V2Te9 (C2/c)

The starting structure is a guess, made by putting other elements into another crystal's structure, and relaxing or resizing it with learned potentials.

We optimised the atoms and lattice with plane-wave r2SCAN+D3(BJ) in VASP, keeping the symmetry. We then ran the hybrid HSE06+D3(BJ) (VASP) and the hybrid HSE03 (VASP) on the result. For comparison we relaxed it with rev-vdW-DF2 (VASP).

Computing times, on virtual CPUs of a shared Intel Xeon server
Method | k-points | One run
r2SCAN+D3(BJ) (VASP) | 4×4×4 | not given
r2SCAN+D3(BJ) (GPAW) | 4×4×4 | 17 min on 8 CPUs
rev-vdW-DF2 (VASP) | 4×4×4 | not given
v2-sregTM (VASP) | 4×4×4 | not given
HSE03 (VASP) | 2×2×2 | not given
HSE06+D3(BJ) (VASP) | 2×2×2 | not given
One run is the wall time to compute the 22-atom cell from scratch, at fixed geometry with those k-points, plus any analysis of its bands, orbitals and charges, which differs between methods.

Spin-orbit coupling is left out of the properties listed below, though the crystal holds Te. HSE03 is the screened hybrid HSE with about the range that was first printed for it, which is shorter than HSE06's. The density of states is a broadened average over interpolated bands, and can be 20% or more from the value at the Fermi level itself.

The crystal is monoclinic, C2/c (No. 15), with a = 11.298 Å, b = 13.527 Å, c = 8.901 Å, β = 95.3°. Its sites are V 8f (0.3665, 0.2660, 0.079); Te 4e (0, 0.0884, 3/4), 8f (0.0595, 0.1502, 0.448), 8f (0.1014, 0.6830, 0.124), 8f (0.1613, 0.3376, 0.184), 8f (0.2586, 0.0808, 0.061).

Property | Method and value
Band gap (eV) | r2SCAN+D3(BJ) gives 0.28, HSE06+D3(BJ) gives 0.69, rev-vdW-DF2 gives 0.00, HSE03 gives 0.54
Formation energy (eV/atom) | r2SCAN+D3(BJ) gives −0.169, rev-vdW-DF2 gives −0.136
Volume per atom (Å³) | r2SCAN+D3(BJ) gives 30.78, rev-vdW-DF2 gives 30.09
Density of states within 0.4 eV of E_F (states/eV per atom) | rev-vdW-DF2 gives 0.46